Relaxed structures from a DFT study of randomly placed interstitial O atoms in MoSi2 (I4/mmm); 12.2 per 100 lattice sites

They can include metastable forms, forms that only their symmetry keeps from distorting, and reference structures, such as a clean host or a free molecule. Many lattices were held, and may come from another functional. Learned potentials proposed many of the starting structures, and made any amorphous part.

A periodic cell (63 Mo, 23 O and 126 Si atoms), relaxed in PBEsol with the lattice free:
212
Lattice="-11.8408 4.7037 4.0106 6.8442 9.6538 7.9475 -1.5966 8.0496 -12.0197" pbc="T T T"
Si -3.418 9.567 -10.703
Si -1.546 8.109 -9.371
Si -4.962 11.099 -9.343
Si -8.433 11.153 -9.291
Mo -3.007 9.739 -8.105
Mo -3.029 6.631 -7.998
Mo -6.916 9.653 -8.003
Mo 0.073 9.734 -8.037
Mo -13.374 12.707 -7.995
Mo -6.471 12.765 -8.025
Mo -3.402 12.833 -7.947
Mo 0.296 12.962 -7.873
O -4.924 9.566 -7.174
Si -8.52 11.288 -6.776
Si -1.508 4.892 -6.717
Si -1.52 8.093 -6.67
Si -11.755 11.205 -6.677
Si -1.488 11.309 -6.657
Si 1.926 14.518 -6.673
Si -5.349 7.94 -6.607
Si -4.645 11.237 -6.606
Si -1.571 14.34 -6.614
Si -7.68 14.307 -6.464
Si -3.535 6.843 -5.51
Si 0.13 6.481 -5.376
Si -10.132 9.654 -5.366
Si -6.171 12.762 -5.411
Si -6.99 9.579 -5.343
Si -2.989 9.64 -5.258
Si 0.137 9.75 -5.331
Si -10.165 12.844 -5.306
Si -3.127 12.824 -5.314
Si 0.205 12.905 -5.309
Si -6.375 16.069 -5.277
Si 0.318 15.886 -5.222
O -8.983 16.003 -5.166
Si 3.548 15.997 -5.2
Si -3.314 16.064 -5.234
O -6.732 11.25 -4.722
Mo -11.752 11.231 -4.058
Mo -1.699 14.496 -4.098
Mo -1.314 4.792 -4.039
O -2.671 6.425 -4.03
Mo -8.534 8.052 -3.992
Mo -5.397 8.107 -4
Mo -1.287 8.127 -4.024
Mo -4.592 11.219 -4.048
Mo -1.435 11.287 -3.983
Mo 1.669 11.31 -4.025
Mo -4.825 14.409 -3.962
Mo 1.761 17.603 -4.003
Mo -4.87 17.665 -3.988
Mo -1.554 17.672 -4.008
Mo -8.68 11.237 -3.896
Mo -8.473 14.413 -3.946
Mo 2.16 14.387 -3.927
O 0.169 14.498 -3.098
O -7.59 12.773 -3.018
Si -3.074 9.532 -2.806
Si -6.53 16.039 -2.761
Si 0.127 3.246 -2.732
Si -6.999 6.425 -2.655
Si -3.859 6.37 -2.742
Si 0.132 6.472 -2.675
Si -10.145 9.627 -2.652
Si 0.156 9.692 -2.652
Si -10.249 12.795 -2.685
Si -3.091 12.771 -2.71
Si 3.887 12.882 -2.7
Si -3.16 16.143 -2.699
Si 3.614 16.081 -2.661
Si -7.089 9.56 -2.634
Si -10.039 16.087 -2.644
Si -6.043 12.825 -2.462
Si 0.103 12.762 -2.527
Si 0.08 16.212 -2.536
Si -5.227 7.929 -1.468
Si -4.735 11.143 -1.503
Si -5.219 4.717 -1.4
Si -1.552 4.915 -1.414
Si -11.728 7.943 -1.408
Si -1.562 8.017 -1.387
Si -8.801 14.379 -1.428
Si -4.592 14.602 -1.398
Si -8.216 17.581 -1.384
Si 1.907 17.591 -1.366
Si -4.887 17.686 -1.404
Si -1.573 17.738 -1.354
Si -8.547 7.969 -1.308
Si 1.683 8.052 -1.294
Si -8.513 11.148 -1.259
Si -1.599 11.148 -1.342
Si 2.089 13.873 -1.292
Si -1.782 14.438 -1.266
Si -4.928 20.754 -1.343
Si 1.779 11.287 -1.121
O -0.779 1.649 -1.031
O -7.18 14.337 -0.962
O -5.108 9.571 -0.844
Mo -3.366 6.408 -0.209
Mo 4.025 12.733 -0.23
Mo -3.533 3.127 -0.143
Mo -6.754 6.508 -0.08
Mo -3.348 12.589 -0.093
Mo -6.279 16.04 -0.119
Mo -3.222 16.318 -0.087
Mo -6.516 19.213 -0.075
Mo -3.253 19.347 -0.068
Mo 0.119 3.323 -0.04
Mo -10.131 6.314 0.011
Mo 0.046 6.428 -0.008
Mo -3.127 9.548 -0.01
Mo -10.137 9.571 -0.016
Mo 0.08 9.611 -0.01
Mo 3.465 9.642 -0.005
Mo -10.093 12.799 0.021
Mo -0.231 12.821 0
O 1.963 15.076 -0.005
Mo -0.136 16.086 0.035
Mo -7.013 9.489 0.111
Mo -6.696 12.513 0.08
O -8.193 15.809 0.788
O -3.486 14.473 0.944
Si -1.759 4.752 1.08
O -6.158 4.865 1.088
Si 1.797 4.971 1.194
Si -1.661 7.967 1.239
Si -4.853 17.801 1.226
Si -1.626 17.761 1.228
Si -4.918 7.923 1.255
Si -8.586 7.963 1.267
Si 1.84 8.096 1.306
Si -8.461 11.129 1.337
Si -1.665 11.124 1.301
Si -5.203 14.044 1.326
Si -8.655 4.692 1.355
Si -4.491 4.772 1.373
Si -5.008 11.071 1.363
Si 1.582 11.21 1.412
Si -8.416 14.112 1.446
Si 1.381 14.186 1.405
Si -1.669 14.396 1.393
O 2.636 12.772 1.462
O 2.573 14.92 2.434
Si -0.075 3.141 2.463
Si -6.635 6.152 2.541
Si -6.393 15.926 2.519
Si 0.053 6.55 2.551
Si -3.325 9.513 2.605
Si -0.027 9.524 2.622
Si -10.159 9.601 2.627
Si -6.735 9.565 2.62
Si 3.946 12.971 2.632
Si -3.073 16.252 2.573
Si -6.524 19.273 2.632
Si -10.071 6.445 2.656
Si -3.297 6.403 2.673
Si 3.358 6.417 2.722
Si 3.342 9.821 2.723
Si -6.718 12.607 2.666
Si -3.331 12.584 2.729
Si -0.187 12.735 2.679
Si -0.134 16.081 2.676
O 0.051 4.806 3.112
O -4.713 15.873 3.053
O -6.735 7.842 3.245
Mo 5.389 11.285 3.74
Mo -8.516 4.814 3.918
Mo -1.779 7.953 3.857
Mo 1.906 8.004 3.895
Mo -8.616 11.154 3.894
Mo -1.794 14.411 3.949
Mo -4.842 11.038 3.952
Mo -1.685 11.116 4.047
Mo 1.334 11.11 4.014
O 2.676 12.824 3.996
Mo -5.003 14.052 4.048
Mo 1.234 14.47 4.024
Mo -4.804 17.808 3.961
Mo -8.662 7.947 4.072
Mo -4.772 7.92 4.144
O -6.735 11.264 4.833
O 0.061 8.019 4.887
O -7.641 6.398 5.001
O 5.585 9.77 5.129
Si -10.274 6.29 5.263
Si -3.176 6.41 5.348
Si -3.28 9.569 5.349
Si -3.339 12.705 5.329
Si 3.873 12.993 5.266
Si -6.541 15.892 5.27
Si -3.329 15.985 5.316
Si -6.637 9.534 5.374
Si 2.872 9.631 5.365
Si -0.147 12.78 5.36
Si -6.764 12.935 5.449
Si -0.093 9.693 5.453
Si 4.559 10.974 6.317
Si -9.034 7.984 6.552
Si -4.884 14.332 6.593
Si -1.714 11.196 6.703
Si 1.558 11.28 6.673
Si -1.646 14.407 6.679
Si -4.924 11.159 6.778
Mo -6.665 9.591 7.98
Mo -6.675 12.733 7.964
Mo -3.324 12.766 7.987
Mo -0.06 12.775 8.006
Si -4.991 11.216 9.32
Si -1.626 11.209 9.285
Si 1.751 11.235 9.295
Si -4.58 14.367 9.408

A periodic cell (63 Mo, 23 O and 126 Si atoms), relaxed in PBEsol with the lattice free:
212
Lattice="-11.8702 4.7173 4.0078 6.8422 9.6469 7.9266 -1.6025 8.0568 -11.9982" pbc="T T T"
Si -1.544 8.089 -9.414
Si -5.011 11.137 -9.359
Si -8.471 11.165 -9.259
Mo -3.041 9.725 -8.243
Mo -3.053 6.637 -7.999
Mo -6.939 9.68 -7.962
Mo 0.029 9.74 -8.038
Mo -6.483 12.789 -8.009
Mo -3.425 12.824 -7.949
Mo 0.282 12.964 -7.889
O -4.9 9.572 -7.202
Si -1.518 4.898 -6.699
Si -1.547 8.107 -6.691
Si -8.557 11.305 -6.741
Si -1.543 11.296 -6.683
Si 1.931 14.518 -6.669
Si -5.361 7.962 -6.614
Si -11.744 11.179 -6.646
Si -4.736 11.259 -6.617
Si -1.583 14.336 -6.617
Si -7.696 14.365 -6.528
Si -3.553 6.844 -5.516
Si 0.124 6.485 -5.368
Si 0.12 9.765 -5.354
Si -6.3 12.827 -5.372
Si -6.989 9.602 -5.336
Si -10.15 9.657 -5.336
Si -3.163 12.821 -5.325
Si -10.193 12.856 -5.286
Si 0.191 12.891 -5.331
Si 0.308 15.854 -5.273
Si -6.395 16.07 -5.289
Si -3.029 9.634 -5.246
O -8.989 16.027 -5.202
Si 3.577 16.026 -5.175
Si -3.343 16.063 -5.23
O -6.762 11.272 -4.689
Mo -11.789 11.236 -4.051
Mo -1.716 14.49 -4.103
Mo -1.325 4.794 -4.025
O -2.684 6.429 -4.035
Mo -8.551 8.075 -3.979
Mo -5.407 8.122 -3.997
Mo -1.296 8.135 -4.035
Mo -4.639 11.225 -4.049
Mo -1.462 11.288 -4
Mo 1.661 11.315 -4.031
Mo -4.872 14.411 -3.959
Mo -8.142 14.512 -4.035
Mo 1.576 17.611 -4.026
Mo -4.904 17.665 -3.989
Mo -1.622 17.675 -4.008
Mo -8.709 11.254 -3.888
Mo 2.146 14.397 -3.945
O 0.162 14.492 -3.112
O -7.63 12.801 -2.976
Si -3.096 9.531 -2.809
Si 0.105 3.241 -2.683
Si -3.876 6.384 -2.747
Si 0.135 6.488 -2.678
Si 0.145 9.698 -2.666
Si -10.306 12.797 -2.692
Si -3.122 12.781 -2.725
Si 3.866 12.884 -2.695
Si -10.064 16.1 -2.665
Si -6.527 16.055 -2.726
Si -3.192 16.135 -2.699
Si 3.617 16.134 -2.698
Si -7.016 6.437 -2.649
Si -10.175 9.646 -2.638
Si -7.103 9.571 -2.616
Si 0.079 12.761 -2.549
Si 0.01 16.2 -2.545
Si -6.065 12.804 -2.448
Si -5.243 7.938 -1.465
Si -4.727 11.134 -1.508
Si -8.817 14.386 -1.463
Si -5.256 4.738 -1.406
Si -1.527 4.925 -1.417
Si -11.744 7.967 -1.369
Si -1.563 8.016 -1.392
Si -1.612 11.156 -1.36
Si -4.628 14.59 -1.39
Si -8.246 17.603 -1.387
Si 1.869 17.555 -1.397
Si -4.908 17.682 -1.4
Si -4.913 20.693 -1.367
Si -8.575 7.986 -1.3
Si 1.684 8.071 -1.302
Si 2.071 13.863 -1.297
Si -1.804 14.436 -1.276
Si -1.606 17.739 -1.345
Si -8.531 11.156 -1.247
Si 1.77 11.286 -1.132
O -7.218 14.355 -0.944
O -5.122 9.578 -0.837
O -1.004 1.576 -0.246
Mo -3.382 6.421 -0.215
Mo 4.017 12.731 -0.219
Mo -3.657 3.153 -0.143
Mo 0.219 3.4 -0.071
Mo -6.776 6.526 -0.078
Mo -3.363 12.591 -0.098
Mo -6.303 16.043 -0.108
Mo -3.251 16.311 -0.084
Mo -6.545 19.177 -0.076
Mo -3.268 19.328 -0.062
Mo -6.347 22.244 -0.086
Mo -10.136 6.333 -0.013
Mo 0.057 6.468 -0.021
Mo -10.163 9.596 -0.006
Mo -3.133 9.557 -0.03
Mo 0.078 9.635 -0.02
Mo 3.47 9.663 0.009
Mo -10.12 12.83 0.007
Mo -0.246 12.832 -0.016
O 1.942 15.08 -0.026
Mo -0.166 16.091 0.031
Mo -7.031 9.507 0.11
Mo -6.714 12.531 0.082
O -8.23 15.834 0.784
O -3.497 14.468 0.942
Si -1.789 4.702 1.034
O -6.209 4.872 1.079
Si -2.058 1.5 1.231
Si 1.812 4.975 1.183
Si -1.666 7.969 1.224
Si -4.882 17.803 1.239
Si -1.647 17.764 1.233
Si -8.671 4.711 1.348
Si -4.923 7.933 1.251
Si -8.625 7.982 1.278
Si 1.827 8.104 1.3
Si -1.673 11.132 1.29
Si -8.479 11.158 1.334
Si -5.222 14.061 1.329
Si -4.541 4.819 1.373
Si -5.028 11.088 1.366
Si 1.584 11.211 1.408
Si -8.437 14.136 1.447
Si 1.363 14.188 1.389
Si -1.684 14.396 1.388
O 2.625 12.771 1.467
Si -0.062 3.158 2.397
O 2.544 14.925 2.417
Si -6.672 6.159 2.536
Si 0.058 6.549 2.533
Si -6.423 15.951 2.524
Si -3.293 6.41 2.649
Si -3.332 9.531 2.589
Si -0.034 9.528 2.611
Si -6.76 9.586 2.612
Si -10.156 9.652 2.614
Si -3.095 16.253 2.581
Si -6.57 19.283 2.624
Si -10.163 6.425 2.676
Si 3.368 6.425 2.72
Si 3.344 9.811 2.735
Si -6.737 12.627 2.672
Si -3.352 12.596 2.729
Si -0.201 12.737 2.667
Si 3.935 12.952 2.652
Si -0.149 16.092 2.666
O 0.03 4.805 3.086
O -4.741 15.88 3.057
O -6.748 7.861 3.212
Mo -1.788 7.954 3.838
Mo 5.413 11.303 3.832
Mo -8.525 4.795 3.914
Mo 1.903 8.004 3.901
Mo -4.862 11.05 3.948
Mo -8.628 11.204 3.893
Mo -1.814 14.416 3.943
Mo -8.678 7.985 4.05
Mo -1.702 11.123 4.03
Mo 1.322 11.114 4.004
O 2.666 12.832 4
Mo 1.212 14.468 4.008
Mo -4.842 17.81 3.969
Mo -4.777 7.941 4.101
Mo -5.031 14.066 4.057
O -6.749 11.274 4.838
O -7.659 6.408 4.944
O 0.042 8.014 4.869
Si -10.3 6.303 5.245
Si -3.2 6.397 5.323
Si -3.296 9.57 5.328
Si 2.917 9.663 5.343
O 5.655 9.846 5.26
Si -3.362 12.719 5.325
Si 3.859 12.972 5.294
Si -6.553 15.925 5.295
Si -3.359 15.994 5.31
Si -6.682 9.521 5.36
Si -0.106 9.687 5.432
Si -0.167 12.778 5.35
Si -6.792 12.946 5.458
Si 4.611 10.998 6.435
Si -9.054 7.968 6.531
Si 1.531 11.244 6.648
Si -4.919 14.348 6.616
Si -1.737 11.186 6.679
Si -1.668 14.416 6.659
Si -4.946 11.162 6.769
Mo -6.712 9.591 7.965
Mo -6.699 12.795 7.995
Mo -3.334 12.755 7.968
Mo -0.088 12.776 7.989
Si -5.014 11.213 9.301
Si -1.638 11.197 9.26
Si 1.683 11.239 9.281
Si -4.526 14.353 9.406

A periodic cell (63 Mo, 23 O and 126 Si atoms), relaxed in PBEsol with the lattice free:
212
Lattice="-4.9616 -4.9174 11.9602 -9.8857 9.8468 0.0204 -6.6453 -9.9178 -8.0198" pbc="T T T"
Si -11.553 -4.654 -6.671
Si -14.98 -1.826 -6.738
Si -8.628 -7.945 -6.607
Si -16.321 0.026 -5.53
Si -9.864 -6.282 -5.394
Si -10.056 -3.101 -5.366
Si -13.303 -0.028 -5.418
Si -6.337 -6.476 -5.338
Si -13.436 -3.284 -5.335
O -6.713 -8.217 -4.886
O -11.508 -6.525 -4.791
O -16.721 -2.619 -4.29
Mo -11.993 -1.65 -4.092
Mo -14.941 -1.41 -4.074
Mo -8.637 -8.073 -3.964
Mo -4.729 -4.874 -4.044
Mo -8.261 -1.588 -4.043
Mo -11.572 1.536 -4.02
Mo -14.67 1.715 -3.987
Mo -8.214 -10.908 -3.932
O -7.433 -6.296 -3.913
Mo -11.709 -4.648 -3.921
Mo -8.628 -4.532 -3.94
O -10.181 -1.554 -3.08
Si -16.787 -3.809 -2.832
Si -13.555 -3.408 -2.77
Si -13.351 0.037 -2.766
Si -13.268 -6.692 -2.669
Si -3.158 -3.456 -2.676
Si -6.36 -3.394 -2.704
Si -6.441 -0.253 -2.732
Si -9.647 0.059 -2.672
Si -13.157 3.245 -2.699
Si -9.917 3.215 -2.745
Si -9.975 -9.671 -2.645
Si -10.058 -6.416 -2.605
Si -6.224 -6.421 -2.635
Si -16.598 0.399 -2.644
Si -10.247 -3.264 -2.529
O -18.161 -2.536 -2.386
Si -14.796 -1.649 -1.531
Si -11.591 1.573 -1.457
Si -8.355 5.011 -1.515
Si -8.339 -7.984 -1.356
Si -14.944 -5.16 -1.434
Si -8.322 -4.911 -1.395
Si -11.999 -1.839 -1.357
Si -8.027 -1.607 -1.391
Si -8.314 1.634 -1.423
Si -4.861 1.738 -1.413
O -7.292 3.657 -1.432
Si -11.588 -8.159 -1.347
Si -11.774 -4.895 -1.328
Si -4.81 -4.92 -1.287
Si -1.458 -1.872 -1.302
Si -4.825 -1.698 -1.324
Si -14.83 1.626 -1.342
Si -11.471 4.72 -1.333
Si -18.169 -1.339 -1.175
O -16.396 -1.754 -0.898
O -11.518 -0.167 -0.891
O -10.064 -11.577 -0.834
O -6.578 1.638 -0.757
O -8.265 -3.263 -0.706
O -3.122 -1.657 -0.658
Mo -12.982 -9.83 -0.115
Mo -6.632 -6.473 -0.112
Mo -16.511 -3.79 -0.061
Mo -13.517 -3.386 -0.076
Mo -10.109 2.989 -0.096
Mo -13.276 -6.653 -0.019
Mo -9.96 -6.436 0.018
Mo -3.062 -3.64 0.034
Mo -10.292 -3.218 -0.03
Mo -13.476 -0.084 0.022
Mo -9.568 -0.084 -0.03
Mo -16.566 0.259 0.045
Mo -3.275 0.335 0.041
Mo -13.216 3.104 -0.032
Mo -9.776 6.228 -0.034
Mo -9.882 9.559 -0.031
Mo -9.938 -9.57 0.05
Mo -6.255 -3.348 0.068
Mo -6.445 -0.294 0.096
O -18.157 -2.461 0.342
Mo -6.205 3.466 0.281
O -8.15 2.887 0.738
Si -18.299 -5.229 1.206
Si -14.896 -5.146 1.211
Si -11.733 -4.913 1.239
Si -11.506 -11.343 1.301
Si -11.586 -8.109 1.324
Si -8.323 -8.058 1.292
Si -8.176 -5.052 1.313
Si -4.805 -4.995 1.321
Si -14.971 -1.669 1.273
Si -11.858 -1.742 1.288
Si -11.613 1.479 1.304
Si -14.872 1.674 1.278
Si -11.547 4.594 1.292
Si -8.049 4.871 1.343
Si -14.87 -8.111 1.367
Si -8.097 -1.579 1.387
Si -18.221 -1.117 1.443
Si -5.01 1.468 1.387
Si -4.929 -1.721 1.451
Si -1.701 -0.947 1.533
Si -8.254 1.288 1.463
O -2.201 -2.558 1.68
Si -16.61 -3.936 2.419
Si -19.803 -3.426 2.543
Si -9.214 -3.291 2.5
Si -16.644 -6.716 2.622
Si -6.571 -6.552 2.649
Si -13.531 -3.343 2.598
Si -13.364 -0.066 2.629
Si -10.104 -0.133 2.565
Si -16.508 0.272 2.64
Si -13.234 3.086 2.647
Si -9.939 5.986 2.558
Si -13.074 -9.812 2.724
Si -10.004 -9.711 2.724
Si -13.236 -6.572 2.667
Si -9.955 -6.445 2.657
Si -6.417 -3.365 2.69
O -16.699 -2.278 2.704
Si -6.486 -0.104 2.744
Si -10.002 3.008 2.681
Si -6.568 3.245 2.722
Si -3.151 -3.465 2.819
Si -3.371 0.12 2.77
O -10.814 -3.253 2.957
O -11.551 -13.096 3.316
Mo -14.766 -11.352 3.814
Mo -11.93 -1.722 3.848
Mo -18.222 -8.233 3.945
Mo -14.902 -8.155 3.903
Mo -18.294 -4.997 3.912
Mo -14.986 -5.007 3.938
Mo -15.037 -1.682 3.94
Mo -18.224 -1.58 3.938
Mo -8.26 4.653 3.91
Mo -11.557 -8.093 3.996
Mo -8.235 -8.135 3.963
Mo -4.942 -5.1 3.961
Mo -11.735 -4.933 3.978
Mo -8.159 -4.935 4.021
Mo -4.705 -1.768 4.016
Mo -7.89 -1.741 4.027
Mo -11.622 1.429 3.979
Mo -8.265 1.516 3.968
Mo -14.893 1.602 3.974
Mo -11.617 4.527 3.955
Mo -5.007 1.49 4.06
Mo -11.543 -11.198 4.223
O -9.929 -1.791 4.714
Si -9.843 -6.511 5.15
Si -6.34 -3.369 5.224
Si -13.431 -3.33 5.23
Si -13.318 -9.656 5.3
Si -9.84 -9.664 5.321
Si -16.689 -6.589 5.258
Si -13.369 -6.562 5.259
Si -6.546 -6.61 5.277
Si -10.094 -3.521 5.324
Si -16.586 -3.364 5.27
Si -19.606 -3.195 5.255
Si -9.921 -0.061 5.315
Si -16.546 0.013 5.263
Si -13.345 -0.032 5.263
Si -6.521 0.044 5.322
Si -13.245 3.115 5.306
Si -9.932 3.054 5.271
Si -13.054 6.281 5.277
Si -11.799 -1.707 6.536
Si -5.032 -1.623 6.537
Si -11.614 -8.389 6.63
Si -8.194 -8.164 6.625
Si -15.006 -4.998 6.604
Si -8.194 -5.046 6.576
Si -11.818 -4.899 6.565
Si -14.938 -1.717 6.615
Si -18.094 -1.616 6.625
Si -7.996 -1.543 6.644
Si -11.63 1.501 6.62
Si -14.902 1.581 6.633
Si -8.21 1.584 6.607
Si -4.961 -5.046 6.652
Si -11.615 4.667 6.658
O -11.266 -6.703 7.044
O -8.242 -3.302 7.104
Mo -10.107 -0.147 7.803
Mo -13.325 -3.291 7.88
Mo -16.497 -0.073 7.92
Mo -13.317 -0.029 7.873
Mo -13.235 3.116 7.946
Mo -6.555 -6.619 7.957
Mo -10.192 -3.396 8.012
Mo -9.901 3.061 7.954
Mo -6.349 -3.213 8.117
Mo -13.287 6.237 8.063
Mo -9.518 -6.574 8.174
O -8.252 0.127 8.785
Si -11.665 -1.67 8.948
Si -14.903 1.526 9.204
Si -11.57 1.518 9.25
Si -4.975 -5.089 9.268
Si -8.224 -4.737 9.306
Si -8.172 -1.603 9.327
Si -6.586 -3.218 10.617
Si -13.243 3.139 10.639
Si -9.922 0.088 10.768
